Relaxed structures from a DFT study of an adlayer of dmpd on Ru(10-11)

They can include metastable forms and reference structures, such as a clean host or a free molecule. Learned potentials proposed many of the starting structures, and made any amorphous part.

A slab (C35H55Ru96), relaxed in rev-vdW-DF2 with the first 48 atoms held:
186
Lattice="12.7002 0 0 -2.2867 12.4927 0 0 0 27.5" pbc="T T F"
Ru -0.196 1.928 6
Ru 6.154 1.928 6
Ru 1.54 4.01 6
Ru 7.89 4.01 6
Ru 3.275 6.092 6
Ru 9.625 6.092 6
Ru -1.339 8.174 6
Ru 5.011 8.174 6
Ru 0.396 10.256 6
Ru 6.746 10.256 6
Ru 2.132 12.338 6
Ru 8.482 12.338 6
Ru 2.401 1.528 6.343
Ru 8.751 1.528 6.343
Ru 4.136 3.61 6.343
Ru 10.486 3.61 6.343
Ru -0.478 5.692 6.343
Ru 5.872 5.692 6.343
Ru 1.257 7.774 6.343
Ru 7.607 7.774 6.343
Ru 2.993 9.856 6.343
Ru 9.343 9.856 6.343
Ru -1.622 11.938 6.343
Ru 4.728 11.938 6.343
Ru 4.419 1.61 8.058
Ru 10.769 1.61 8.058
Ru -0.196 3.692 8.058
Ru 6.154 3.692 8.058
Ru 1.54 5.774 8.058
Ru 7.89 5.774 8.058
Ru 3.275 7.856 8.058
Ru 9.625 7.856 8.058
Ru -1.339 9.939 8.058
Ru 5.011 9.939 8.058
Ru 0.396 12.021 8.058
Ru 6.746 12.021 8.058
Ru 0.665 1.21 8.401
Ru 7.015 1.21 8.401
Ru 2.401 3.292 8.401
Ru 8.751 3.292 8.401
Ru 4.136 5.374 8.401
Ru 10.486 5.374 8.401
Ru -0.478 7.456 8.401
Ru 5.872 7.456 8.401
Ru 1.257 9.539 8.401
Ru 7.607 9.539 8.401
Ru 2.993 11.621 8.401
Ru 9.343 11.621 8.401
Ru 2.677 1.314 10.145
Ru 9.018 1.3 10.146
Ru 4.407 3.39 10.128
Ru 10.756 3.38 10.149
Ru -0.209 5.48 10.136
Ru 6.12 5.486 10.135
Ru 7.86 7.559 10.123
Ru 3.248 9.631 10.144
Ru 9.612 9.646 10.134
Ru -1.351 11.707 10.126
Ru 4.989 11.704 10.123
Ru 1.508 7.556 10.178
Ru 5.292 0.906 10.482
Ru 11.642 0.906 10.456
Ru 0.652 2.995 10.488
Ru 7.015 2.961 10.491
Ru 2.392 5.046 10.505
Ru 8.751 5.047 10.483
Ru 4.11 7.139 10.492
Ru 10.441 7.136 10.505
Ru -0.498 9.202 10.496
Ru 5.868 9.202 10.497
Ru 1.236 11.322 10.496
Ru 7.593 11.318 10.493
Ru 1.02 0.961 12.112
Ru 9.055 3.04 12.149
Ru 3.282 11.375 12.145
Ru 9.704 11.353 12.111
Ru 7.296 0.97 12.189
Ru 2.652 3.029 12.2
Ru 4.397 5.14 12.168
Ru 10.777 5.102 12.222
Ru -0.184 7.222 12.173
Ru 6.142 7.164 12.18
Ru 1.532 9.31 12.161
Ru 7.906 9.297 12.153
Ru 5.269 2.683 12.376
Ru 11.665 2.652 12.425
Ru 0.65 4.737 12.419
Ru 7.01 4.711 12.408
Ru 8.769 6.752 12.41
Ru 4.12 8.91 12.392
Ru 5.861 10.948 12.417
Ru 9.987 0.515 12.547
Ru 2.417 6.832 12.532
Ru 3.66 0.595 12.56
Ru 10.475 8.904 12.573
Ru -0.444 10.998 12.565
H 1.003 1.211 13.983
C 1.832 1.999 14.013
C -0.962 5.962 13.988
C 5.94 6.055 14.027
H 4.954 5.45 14.097
H -0.621 7.061 14.051
H 7.955 9.077 14.097
C 4.823 12.131 14.09
C 11.242 1.198 14.215
C 8.835 1.488 14.23
H 6.715 5.184 14.218
C 9.07 9.355 14.172
H 1.648 10.032 14.245
C 7.457 1.039 14.32
H 8.942 2.602 14.287
C 0.535 10.135 14.282
H 11.443 2.325 14.35
C 10.356 5.773 14.413
C 9.388 6.88 14.417
H 5.592 11.358 14.4
H 1.369 2.866 14.512
H -0.233 5.34 14.542
H 5.707 8.652 14.512
H 3.851 11.82 14.505
C 3.36 0.064 14.65
H 12.089 0.614 14.574
H 3.611 6.783 14.631
C 9.911 8.257 14.613
C 0.064 11.47 14.614
C 9.966 0.723 14.687
C 3.012 1.449 14.674
H 5.501 1.816 14.657
C 2.636 7.3 14.658
H 0.042 9.28 14.739
H 9.174 10.313 14.69
H 2.819 8.382 14.763
H 6.816 2.98 14.987
H 8.502 6.66 15.043
C 6.517 1.923 15.066
H 2.455 4.825 15.153
H 1.988 12.309 15.214
H 10.735 3.824 15.329
H 4.005 3.294 15.354
H 9.031 4.366 15.392
C 10.08 4.698 15.436
C 5.992 6.765 15.361
H -1.955 11.142 15.424
H 7.285 11.173 15.411
C 5.85 8.103 15.46
C 3.587 2.354 15.742
C -1.021 11.658 15.664
H 1.04 0.231 15.805
C 1.871 6.78 15.796
C 7.578 12.169 15.772
C 10.705 8.388 15.896
C 1.926 5.293 15.994
H -1.162 7.675 15.953
H 6.485 1.652 16.14
H 0.93 4.825 16.063
H -1.6 9.387 16.077
H 3.942 9.812 16.24
H 8.545 12.067 16.287
H 4.333 1.847 16.361
H 2.746 2.623 16.405
H 5.376 4.992 16.414
H 10.25 5.128 16.442
H 1.421 8.698 16.482
H 6.826 12.47 16.52
C 6.055 5.85 16.56
H -0.659 11.287 16.643
H 7.067 5.428 16.698
C 1.299 7.631 16.702
H 10.029 8.142 16.739
C 5.823 8.924 16.687
H 2.447 5.05 16.937
C 4.798 9.763 16.917
H 7.917 9.245 17.044
H 5.758 6.356 17.487
C 7.029 8.886 17.591
H 4.776 10.408 17.799
H 0.349 5.233 17.95
H 7.267 7.866 17.927
C 0.618 7.374 17.963
H -0.274 9.331 18.197
C 0.211 6.181 18.461
H 6.885 9.521 18.477
C 0.354 8.627 18.768
H 1.298 9.153 18.988
H -0.291 6.14 19.429
H -0.151 8.405 19.716

A slab (C35H55Ru96), relaxed in rev-vdW-DF2 with the first 48 atoms held:
186
Lattice="12.7002 0 0 -2.2867 12.4927 0 0 0 27.5" pbc="T T F"
Ru -0.196 1.928 6
Ru 6.154 1.928 6
Ru 1.54 4.01 6
Ru 7.89 4.01 6
Ru 3.275 6.092 6
Ru 9.625 6.092 6
Ru -1.339 8.174 6
Ru 5.011 8.174 6
Ru 0.396 10.256 6
Ru 6.746 10.256 6
Ru 2.132 12.338 6
Ru 8.482 12.338 6
Ru 2.401 1.528 6.343
Ru 8.751 1.528 6.343
Ru 4.136 3.61 6.343
Ru 10.486 3.61 6.343
Ru -0.478 5.692 6.343
Ru 5.872 5.692 6.343
Ru 1.257 7.774 6.343
Ru 7.607 7.774 6.343
Ru 2.993 9.856 6.343
Ru 9.343 9.856 6.343
Ru -1.622 11.938 6.343
Ru 4.728 11.938 6.343
Ru 4.419 1.61 8.058
Ru 10.769 1.61 8.058
Ru -0.196 3.692 8.058
Ru 6.154 3.692 8.058
Ru 1.54 5.774 8.058
Ru 7.89 5.774 8.058
Ru 3.275 7.856 8.058
Ru 9.625 7.856 8.058
Ru -1.339 9.939 8.058
Ru 5.011 9.939 8.058
Ru 0.396 12.021 8.058
Ru 6.746 12.021 8.058
Ru 0.665 1.21 8.401
Ru 7.015 1.21 8.401
Ru 2.401 3.292 8.401
Ru 8.751 3.292 8.401
Ru 4.136 5.374 8.401
Ru 10.486 5.374 8.401
Ru -0.478 7.456 8.401
Ru 5.872 7.456 8.401
Ru 1.257 9.539 8.401
Ru 7.607 9.539 8.401
Ru 2.993 11.621 8.401
Ru 9.343 11.621 8.401
Ru 9.017 1.312 10.089
Ru 4.407 3.39 10.145
Ru 7.873 7.536 10.147
Ru 1.515 7.557 10.136
Ru 3.235 9.647 10.117
Ru 9.619 9.632 10.133
Ru -1.378 11.729 10.142
Ru 5.007 11.725 10.125
Ru 2.679 1.281 10.175
Ru 10.744 3.379 10.175
Ru -0.213 5.468 10.16
Ru 6.154 5.47 10.162
Ru 5.875 9.227 10.446
Ru 5.272 0.929 10.451
Ru 11.607 0.917 10.515
Ru 0.669 2.973 10.491
Ru 7.034 3.011 10.502
Ru 2.4 5.086 10.501
Ru 8.749 5.066 10.516
Ru 4.126 7.134 10.478
Ru 10.476 7.139 10.465
Ru -0.491 9.231 10.503
Ru 1.217 11.317 10.493
Ru 7.593 11.323 10.472
Ru 7.351 0.93 12.089
Ru 2.718 3.021 12.111
Ru 6.196 7.223 12.112
Ru 1.568 9.298 12.127
Ru 7.901 9.251 12.088
Ru 3.311 11.386 12.078
Ru 9.627 11.354 12.112
Ru 1.009 0.921 12.151
Ru 4.401 5.094 12.188
Ru 10.775 5.133 12.159
Ru -0.188 7.19 12.165
Ru 9.033 3.022 12.259
Ru 5.318 2.62 12.402
Ru 0.725 4.746 12.438
Ru 10.498 8.898 12.426
Ru 4.158 8.976 12.37
Ru 5.847 10.967 12.38
Ru 6.983 4.699 12.48
Ru 2.435 6.841 12.536
Ru 9.928 0.492 12.579
Ru 3.655 0.568 12.65
Ru 11.728 2.627 12.6
Ru -0.474 10.926 12.607
Ru 8.784 6.786 12.687
H -0.217 8.202 13.84
H 5.006 7.097 14
C 7.552 8.27 14.022
H 7.728 9.415 13.988
H 9.07 10.979 13.951
C 8.813 1.84 14.089
C 2.892 8.444 14.097
H 5.939 0.431 14.226
C 0.305 3.426 14.223
C 10.583 3.64 14.199
H 10.662 4.768 14.223
C 4.16 6.399 14.176
H 10.172 8.875 14.237
C 5.094 1.141 14.274
H 9.604 1.064 14.349
H 0.447 4.57 14.345
H 3.899 9.036 14.253
C 8.42 11.877 14.258
H 1.239 0.466 14.434
C 5.976 4.745 14.392
C 4.535 5.04 14.367
C -0.39 7.186 14.356
C 9.927 7.714 14.386
H 6.535 8.174 14.428
H 2.267 11.073 14.44
C 1.372 11.72 14.45
C -1.098 11.854 14.449
H 7.864 1.516 14.54
C 9.21 3.181 14.452
H 5.715 11.796 14.534
H 1.178 2.885 14.596
C 2.969 7.081 14.639
H 2.122 9.078 14.558
H 11.433 0.071 14.71
H 5.407 2.124 14.669
C 11.74 2.947 14.729
H 3.674 3.111 14.721
C 0.085 11.078 14.71
C 3.865 0.601 14.821
H 6.58 5.557 14.817
C 8.544 7.527 14.786
H 6.187 3.812 14.917
H 2.56 4.451 14.944
H 0.479 6.787 14.864
H -1.998 11.484 14.932
C 11.085 7.049 14.982
C 3.594 4.133 15.097
C 6.229 11.31 15.39
C 7.581 11.319 15.383
H 8.356 4.872 15.494
C 8.546 3.81 15.643
H 0.732 9.243 15.731
H 2.303 1.883 15.757
H -1.007 9.573 15.831
C -0.013 10.043 15.806
H 7.611 3.308 15.918
C 3.115 1.187 16.004
H -0.206 1.343 15.986
C 11.688 2.091 15.967
C 2.412 6.799 16.026
H 10.722 1.583 16.102
H 1.832 5.87 16.122
H 3.809 4.125 16.185
H 7.03 6.796 16.163
C 8.084 7.111 16.17
H 9.068 10.002 16.237
H 10.412 5.447 16.323
C 11.073 6.323 16.303
H 3.842 12.411 16.328
H 1.782 7.628 16.373
H 5.836 8.784 16.372
H 9.229 3.695 16.507
H -0.613 5.973 16.541
C 5.327 10.846 16.463
C 8.4 10.824 16.55
H 2.669 0.374 16.595
H 3.818 1.731 16.653
H 8.667 6.332 16.658
H 3.259 6.717 16.731
H 11.838 2.745 16.848
H 8.137 8.005 16.819
C 5.233 9.562 16.841
H 0.15 10.541 16.782
H 9.059 11.628 16.921
H 10.749 6.995 17.117
C 4.467 11.915 17.088
H 7.774 10.467 17.378
H 7.381 0.209 17.541
H 4.537 9.252 17.625
H 3.805 11.499 17.861

A slab (C35H55Ru96), relaxed in rev-vdW-DF2 with the first 48 atoms held:
186
Lattice="12.7002 0 0 -2.2867 12.4927 0 0 0 27.5" pbc="T T F"
Ru -0.196 1.928 6
Ru 6.154 1.928 6
Ru 1.54 4.01 6
Ru 7.89 4.01 6
Ru 3.275 6.092 6
Ru 9.625 6.092 6
Ru -1.339 8.174 6
Ru 5.011 8.174 6
Ru 0.396 10.256 6
Ru 6.746 10.256 6
Ru 2.132 12.338 6
Ru 8.482 12.338 6
Ru 2.401 1.528 6.343
Ru 8.751 1.528 6.343
Ru 4.136 3.61 6.343
Ru 10.486 3.61 6.343
Ru -0.478 5.692 6.343
Ru 5.872 5.692 6.343
Ru 1.257 7.774 6.343
Ru 7.607 7.774 6.343
Ru 2.993 9.856 6.343
Ru 9.343 9.856 6.343
Ru -1.622 11.938 6.343
Ru 4.728 11.938 6.343
Ru 4.419 1.61 8.058
Ru 10.769 1.61 8.058
Ru -0.196 3.692 8.058
Ru 6.154 3.692 8.058
Ru 1.54 5.774 8.058
Ru 7.89 5.774 8.058
Ru 3.275 7.856 8.058
Ru 9.625 7.856 8.058
Ru -1.339 9.939 8.058
Ru 5.011 9.939 8.058
Ru 0.396 12.021 8.058
Ru 6.746 12.021 8.058
Ru 0.665 1.21 8.401
Ru 7.015 1.21 8.401
Ru 2.401 3.292 8.401
Ru 8.751 3.292 8.401
Ru 4.136 5.374 8.401
Ru 10.486 5.374 8.401
Ru -0.478 7.456 8.401
Ru 5.872 7.456 8.401
Ru 1.257 9.539 8.401
Ru 7.607 9.539 8.401
Ru 2.993 11.621 8.401
Ru 9.343 11.621 8.401
Ru 2.682 1.309 10.14
Ru 9.017 1.304 10.14
Ru 4.412 3.39 10.12
Ru 10.755 3.375 10.143
Ru -0.212 5.475 10.138
Ru 6.127 5.491 10.141
Ru 7.857 7.552 10.146
Ru 3.232 9.637 10.106
Ru 9.618 9.648 10.132
Ru -1.341 11.703 10.132
Ru 4.994 11.689 10.123
Ru 1.531 7.55 10.2
Ru 5.285 0.907 10.476
Ru 11.647 0.9 10.462
Ru 0.657 2.987 10.482
Ru 7.01 2.965 10.484
Ru 2.374 5.048 10.498
Ru 8.742 5.044 10.46
Ru 10.444 7.142 10.5
Ru 4.107 7.17 10.502
Ru -0.489 9.203 10.495
Ru 5.86 9.228 10.5
Ru 1.247 11.313 10.504
Ru 7.606 11.331 10.491
Ru 1.024 0.959 12.11
Ru 9.044 3.047 12.135
Ru 4.413 5.145 12.144
Ru 7.929 9.294 12.134
Ru 3.311 11.337 12.137
Ru 9.72 11.355 12.119
Ru 7.292 0.969 12.184
Ru 2.671 3.029 12.196
Ru 10.768 5.105 12.191
Ru -0.198 7.209 12.153
Ru 6.167 7.216 12.178
Ru 1.601 9.258 12.179
Ru 5.28 2.714 12.379
Ru 11.668 2.662 12.426
Ru 0.651 4.722 12.406
Ru 6.975 4.743 12.389
Ru 8.737 6.742 12.446
Ru 5.883 10.96 12.409
Ru 3.672 0.581 12.532
Ru 4.171 8.888 12.543
Ru 9.994 0.521 12.55
Ru 2.415 6.714 12.616
Ru 10.5 8.908 12.562
Ru -0.412 10.988 12.559
H 1.005 1.225 13.979
C 1.837 2.009 13.998
C 11.57 5.955 13.993
H -0.778 7.042 14.021
H 8.001 9.296 14.05
H 6.176 7.526 14.109
C 9.138 9.489 14.13
C 4.835 12.17 14.075
C 11.257 1.27 14.208
C 8.848 1.518 14.21
H 1.678 10.013 14.219
C 7.472 1.071 14.311
H 11.44 2.407 14.343
H 8.946 2.635 14.25
C 5.163 8.057 14.263
C 0.566 10.143 14.281
C 10.174 5.845 14.401
C 9.291 7.009 14.447
H 4.473 7.221 14.441
H 5.609 11.394 14.367
H 1.395 2.895 14.489
H -0.429 5.312 14.549
H 3.871 11.85 14.498
C 3.392 0.088 14.629
H 12.108 0.704 14.585
C 9.908 8.351 14.612
H 9.27 10.455 14.629
C 0.108 11.483 14.611
C 9.989 0.778 14.685
C 3.022 1.467 14.651
H 5.513 1.816 14.662
C 2.022 6.887 14.79
H 0.074 9.296 14.757
H 0.979 7.219 14.866
H 2.652 7.777 14.942
H 6.799 3.018 14.952
C 6.529 1.954 15.054
H 8.402 6.832 15.079
H 4.052 3.308 15.235
H 10.409 3.842 15.246
H 3.432 9.663 15.223
H 2.024 12.354 15.191
H 8.742 4.497 15.312
H 4.35 5.465 15.294
C 9.811 4.751 15.378
H -1.903 11.155 15.448
C 5.292 8.822 15.55
H 7.015 11.397 15.616
C 3.608 2.408 15.676
C -0.969 11.679 15.67
H 1.089 0.252 15.8
C 7.633 12.282 15.822
C 2.312 5.895 15.855
C 10.696 8.447 15.907
H 7.428 8.829 15.9
H -1.259 7.641 15.999
C 4.245 9.592 15.957
H 6.513 1.7 16.133
H -1.493 9.396 16.065
H 8.64 11.937 16.094
H 0.277 5.549 16.225
C 3.755 5.663 16.204
H 4.331 1.917 16.334
H 2.771 2.746 16.309
H 9.995 5.13 16.401
C 6.5 8.486 16.384
H 6.588 7.388 16.473
C 1.295 5.306 16.55
H 1.896 10.544 16.649
H -0.597 11.322 16.65
H 9.491 0.289 16.71
H 0.306 2.702 16.727
H 4.171 6.571 16.675
H 9.986 8.313 16.748
H 3.891 4.83 16.901
C 3.949 10.32 17.188
H 6.474 8.905 17.392
C 2.683 10.763 17.373
C 0.236 3.319 17.641
H 11.941 3.794 17.617
C 1.323 4.37 17.677
H 5.915 11.002 17.82
C 4.982 10.609 18.249
H 2.399 11.32 18.267
H 0.28 2.656 18.515
C 2.178 4.43 18.717
H 2.917 5.224 18.813
H 5.239 9.704 18.821
H 4.593 11.348 18.962
H 2.129 3.696 19.524

A slab (C42H66Ru96), relaxed in rev-vdW-DF2 with the first 48 atoms held:
204
Lattice="12.7002 0 0 -2.2867 12.4927 0 0 0 27.5" pbc="T T F"
Ru -0.196 1.928 6
Ru 6.154 1.928 6
Ru 1.54 4.01 6
Ru 7.89 4.01 6
Ru 3.275 6.092 6
Ru 9.625 6.092 6
Ru -1.339 8.174 6
Ru 5.011 8.174 6
Ru 0.396 10.256 6
Ru 6.746 10.256 6
Ru 2.132 12.338 6
Ru 8.482 12.338 6
Ru 2.401 1.528 6.343
Ru 8.751 1.528 6.343
Ru 4.136 3.61 6.343
Ru 10.486 3.61 6.343
Ru -0.478 5.692 6.343
Ru 5.872 5.692 6.343
Ru 1.257 7.774 6.343
Ru 7.607 7.774 6.343
Ru 2.993 9.856 6.343
Ru 9.343 9.856 6.343
Ru -1.622 11.938 6.343
Ru 4.728 11.938 6.343
Ru 4.419 1.61 8.058
Ru 10.769 1.61 8.058
Ru -0.196 3.692 8.058
Ru 6.154 3.692 8.058
Ru 1.54 5.774 8.058
Ru 7.89 5.774 8.058
Ru 3.275 7.856 8.058
Ru 9.625 7.856 8.058
Ru -1.339 9.939 8.058
Ru 5.011 9.939 8.058
Ru 0.396 12.021 8.058
Ru 6.746 12.021 8.058
Ru 0.665 1.21 8.401
Ru 7.015 1.21 8.401
Ru 2.401 3.292 8.401
Ru 8.751 3.292 8.401
Ru 4.136 5.374 8.401
Ru 10.486 5.374 8.401
Ru -0.478 7.456 8.401
Ru 5.872 7.456 8.401
Ru 1.257 9.539 8.401
Ru 7.607 9.539 8.401
Ru 2.993 11.621 8.401
Ru 9.343 11.621 8.401
Ru 2.644 1.308 10.091
Ru 9.029 1.308 10.117
Ru 4.4 3.404 10.136
Ru 10.751 3.378 10.108
Ru -0.193 5.472 10.131
Ru 1.514 7.545 10.127
Ru 7.868 7.522 10.136
Ru 9.646 9.636 10.115
Ru 3.243 9.662 10.111
Ru -1.349 11.705 10.128
Ru 5.004 11.705 10.139
Ru 6.162 5.454 10.2
Ru 5.261 0.88 10.475
Ru 11.613 0.883 10.506
Ru 0.645 3.004 10.484
Ru 7.001 2.978 10.485
Ru 8.732 5.048 10.472
Ru 2.405 5.074 10.509
Ru 4.13 7.119 10.523
Ru 10.481 7.131 10.488
Ru -0.48 9.187 10.479
Ru 5.837 9.197 10.495
Ru 1.257 11.315 10.491
Ru 7.585 11.311 10.498
Ru 0.966 0.938 12.124
Ru 7.383 0.929 12.13
Ru 9.139 2.927 12.101
Ru 10.787 5.104 12.142
Ru 1.559 9.265 12.121
Ru 7.914 9.272 12.127
Ru 9.706 11.34 12.13
Ru 2.72 2.984 12.172
Ru -0.235 7.214 12.23
Ru 6.21 7.241 12.243
Ru 4.482 5.061 12.318
Ru 3.298 11.337 12.332
Ru 3.546 0.594 12.372
Ru 5.338 2.601 12.381
Ru 4.141 8.863 12.401
Ru 10.454 8.898 12.405
Ru 11.672 2.662 12.52
Ru 0.661 4.77 12.472
Ru 2.431 6.83 12.532
Ru 8.802 6.826 12.457
Ru 5.917 10.938 12.45
Ru 9.993 0.508 12.618
Ru 7.148 4.579 12.646
Ru -0.446 10.961 12.569
H 6.509 1.15 13.883
H 4.856 6.116 13.913
H 1.123 1.221 13.954
C 4.381 3.699 14.025
C 1.798 3.822 14.018
C 9.354 5.422 13.961
C 6.876 9.405 13.961
H 1.762 9.51 13.974
C 6.712 0.014 14.062
C 0.186 1.905 14.075
H 1.822 4.971 14.086
H 10.461 5.128 14.058
C 0.707 9.959 14.108
C 1.937 12.125 14.087
H 4.052 0.79 14.154
H 5.124 2.782 14.198
C 3.736 6.274 14.178
C 6.055 8.221 14.308
H 6.299 10.363 14.255
C 3.038 3.178 14.383
C 0.504 3.27 14.43
C 8.529 4.29 14.441
C -0.503 7.022 14.426
C 4.606 8.609 14.412
C 0.719 11.353 14.443
H -0.406 5.936 14.542
H 8.013 11.2 14.453
H 9.488 12.153 14.54
H 10.311 3.076 14.64
H 9.255 6.378 14.55
H 0.507 7.417 14.631
H 7.808 9.472 14.554
C 3.257 11.828 14.582
C 8.387 12.202 14.633
C 3.59 7.614 14.658
H 0.098 9.306 14.726
H 5.31 12.365 14.693
H 12.215 1.391 14.754
H 8.846 2.13 14.817
H 4.849 4.3 14.812
H 10.719 9.422 14.788
H 3.344 5.54 14.886
C 9.282 3.112 15.026
C 7.234 4.582 14.975
H 7.002 5.641 14.989
H 4.463 9.53 14.982
H 1.755 0.3 15.488
C 11.303 7.512 15.533
C 6.511 7.654 15.647
C -0.138 11.783 15.609
H 7.173 1.799 15.684
C 3.052 2.457 15.717
H 7.575 7.373 15.674
C 10.748 8.742 15.662
H -0.997 11.112 15.728
H 3.847 1.702 15.803
C 0.016 3.813 15.753
H 2.025 8.662 15.805
H 11.628 3.829 15.861
H 0.394 4.828 15.921
C 2.679 7.783 15.854
C 10.287 0.104 16.013
H 2.094 2.008 15.992
H 5.896 6.809 15.964
H 2.039 6.901 15.998
C 3.334 11.241 15.968
H 6.349 11.309 16.018
H 9.303 3.235 16.128
C 6.61 3.837 16.094
H 2.563 10.487 16.16
H 4.315 10.833 16.228
C 6.672 2.509 16.331
H 10.738 5.59 16.316
H 6.371 8.445 16.412
H 8.29 9.725 16.411
H 12.296 0.677 16.54
H 3.281 3.226 16.48
H 0.414 3.184 16.57
H 0.447 11.772 16.55
C 6.884 12.068 16.6
H 5.021 5.21 16.727
C 11.132 6.546 16.688
H 3.16 12.074 16.676
H 11.113 1.971 16.817
H 3.31 7.905 16.755
C 11.266 0.884 16.86
C 10.297 9.307 16.963
C 5.894 4.673 17.138
H 6.209 2.093 17.229
H -0.615 6.32 17.195
C 9.059 9.773 17.177
H 10.417 6.925 17.43
H 6.563 5.436 17.567
H -0.479 9.977 17.7
H 11.198 0.581 17.91
H 8.802 1.906 18.041
H 5.533 4.034 17.956
H 5.559 10.254 18.035
C 6.37 12.231 17.958
C -1.355 9.41 18.051
H 8.769 10.221 18.131
H -0.98 8.422 18.357
C 5.687 11.216 18.536
C 8.819 1.04 18.717
H -1.761 9.913 18.941
H 9.761 1.078 19.283
H 8.001 1.156 19.442
H 5.256 11.314 19.535

A slab (C42H66Ru96), relaxed in rev-vdW-DF2 with the first 48 atoms held:
204
Lattice="12.7002 0 0 -2.2867 12.4927 0 0 0 27.5" pbc="T T F"
Ru -0.196 1.928 6
Ru 6.154 1.928 6
Ru 1.54 4.01 6
Ru 7.89 4.01 6
Ru 3.275 6.092 6
Ru 9.625 6.092 6
Ru -1.339 8.174 6
Ru 5.011 8.174 6
Ru 0.396 10.256 6
Ru 6.746 10.256 6
Ru 2.132 12.338 6
Ru 8.482 12.338 6
Ru 2.401 1.528 6.343
Ru 8.751 1.528 6.343
Ru 4.136 3.61 6.343
Ru 10.486 3.61 6.343
Ru -0.478 5.692 6.343
Ru 5.872 5.692 6.343
Ru 1.257 7.774 6.343
Ru 7.607 7.774 6.343
Ru 2.993 9.856 6.343
Ru 9.343 9.856 6.343
Ru -1.622 11.938 6.343
Ru 4.728 11.938 6.343
Ru 4.419 1.61 8.058
Ru 10.769 1.61 8.058
Ru -0.196 3.692 8.058
Ru 6.154 3.692 8.058
Ru 1.54 5.774 8.058
Ru 7.89 5.774 8.058
Ru 3.275 7.856 8.058
Ru 9.625 7.856 8.058
Ru -1.339 9.939 8.058
Ru 5.011 9.939 8.058
Ru 0.396 12.021 8.058
Ru 6.746 12.021 8.058
Ru 0.665 1.21 8.401
Ru 7.015 1.21 8.401
Ru 2.401 3.292 8.401
Ru 8.751 3.292 8.401
Ru 4.136 5.374 8.401
Ru 10.486 5.374 8.401
Ru -0.478 7.456 8.401
Ru 5.872 7.456 8.401
Ru 1.257 9.539 8.401
Ru 7.607 9.539 8.401
Ru 2.993 11.621 8.401
Ru 9.343 11.621 8.401
Ru 2.664 1.291 10.136
Ru 9.029 1.299 10.143
Ru 4.401 3.396 10.142
Ru 10.761 3.375 10.143
Ru 6.125 5.468 10.121
Ru 1.523 7.569 10.135
Ru 7.871 7.572 10.089
Ru 9.61 9.627 10.127
Ru -1.37 11.724 10.082
Ru -0.208 5.479 10.154
Ru 3.277 9.643 10.165
Ru 4.979 11.689 10.161
Ru 5.281 0.874 10.5
Ru 11.65 0.913 10.476
Ru 0.654 2.977 10.468
Ru 7.005 2.988 10.476
Ru 2.401 5.087 10.476
Ru 8.713 5.06 10.489
Ru 4.109 7.161 10.508
Ru 10.481 7.153 10.481
Ru -0.5 9.229 10.502
Ru 5.882 9.251 10.494
Ru 1.272 11.316 10.504
Ru 7.568 11.333 10.487
Ru 7.32 0.937 12.108
Ru 2.702 3.049 12.136
Ru 9.091 3.024 12.134
Ru 10.765 5.105 12.11
Ru 6.243 7.174 12.092
Ru 7.956 9.248 12.148
Ru 9.683 11.373 12.081
Ru 0.979 0.961 12.204
Ru 4.502 5.11 12.248
Ru -0.125 7.214 12.241
Ru 1.571 9.309 12.164
Ru 3.347 11.347 12.267
Ru 3.541 0.549 12.402
Ru 5.256 2.625 12.442
Ru 11.693 2.632 12.434
Ru 0.636 4.745 12.442
Ru 2.389 6.812 12.427
Ru 9.883 0.567 12.466
Ru 7.07 4.715 12.529
Ru 8.783 6.799 12.497
Ru 10.51 8.899 12.489
Ru -0.473 11.008 12.478
Ru 4.173 8.792 12.593
Ru 5.958 10.902 12.602
H 10.23 4.596 13.785
H 8.416 11.558 13.764
H 7.323 1.327 13.92
H 6.172 6.868 13.864
H 8.311 9.708 13.879
C 8.49 1.321 14.014
C 9.628 5.574 14.017
C 5.441 7.787 14.025
C 7.665 10.704 14.002
H 2.563 3.399 14.104
C 3.709 3.491 14.055
C 3.597 6.067 14.076
H 1.267 9.27 14.056
C 0.385 10.014 14.103
C 0.341 1.348 14.237
H 2.459 5.992 14.194
C -1.111 7.958 14.17
H 12.16 2.074 14.285
C 8.936 2.694 14.294
C 7.912 3.773 14.272
C -0.027 5.497 14.341
H 12.583 0.356 14.426
C -0.913 9.399 14.394
C 3.89 11.218 14.433
H 5.009 11.416 14.39
C 4.214 4.806 14.468
C 8.317 5.15 14.504
C -0.028 6.992 14.465
C 4.149 7.391 14.495
H 10.567 7.662 14.466
H 3.782 10.124 14.547
H 5.965 8.528 14.619
H 2.909 0.605 14.7
H 4.107 2.677 14.691
H 6.962 3.458 14.733
H -0.901 4.976 14.744
H 8.685 0.578 14.802
H 10.198 6.117 14.776
H 0.696 10.825 14.764
H 0.841 5.101 14.904
C 1.198 1.692 15.411
H 10.734 2.114 15.402
H -1.88 11.095 15.389
H 6.706 1.148 15.53
C 9.889 2.803 15.473
C -1.74 10.011 15.505
C 7.553 10.758 15.493
H 10.626 0.202 15.563
H 10.287 3.814 15.631
H 7.041 6.587 15.607
H 7.613 8.621 15.639
H 9.964 9.552 15.557
C 2.391 0.819 15.661
C 3.38 11.832 15.706
C 4.953 4.784 15.775
C 7.881 5.9 15.755
C 0.663 7.366 15.764
C 3.762 7.958 15.843
H 5.688 3.976 15.852
H 1.593 6.814 15.92
H 0.832 8.438 15.915
H 2.76 8.373 15.871
H 2.069 10.142 15.947
H 0.042 3.354 15.976
H 5.423 5.734 16.027
H 8.72 6.512 16.121
H 4.451 8.761 16.133
H -0.19 12.332 16.071
C 6.085 0.547 16.192
C 7.3 9.479 16.248
C 7.88 11.901 16.159
H 3.121 1.285 16.336
C 0.881 2.708 16.253
H 9.334 2.527 16.389
H 6.249 9.327 16.535
H -1.245 9.834 16.482
H 4.193 4.568 16.551
H 7.602 5.202 16.558
H -0.028 7.039 16.568
H 3.814 7.173 16.619
C 2.52 10.925 16.557
H 7.256 2.777 16.957
H 1.759 5.108 17.117
H 1.711 11.46 17.065
H 7.896 9.459 17.17
H 3.121 10.418 17.331
C 5.971 1.161 17.512
H 11.554 1.197 17.536
C 1.531 3.037 17.541
C 7.722 12.22 17.574
C 6.652 2.312 17.738
C 1.895 4.299 17.834
H 5.701 11.495 17.797
C 10.781 0.694 18.119
H 1.946 0.989 18.176
C 6.626 11.573 18.391
H 4.137 0.464 18.462
C 1.638 1.956 18.592
C 5.212 0.557 18.668
H 6.639 2.803 18.712
H 6.89 10.561 18.729
H 2.326 4.558 18.803
H 3.295 12.044 18.917
H 0.649 1.788 19.049
H 10.654 1.002 19.159
H 6.412 12.179 19.282
H 2.338 2.24 19.39
H 5.325 1.188 19.559
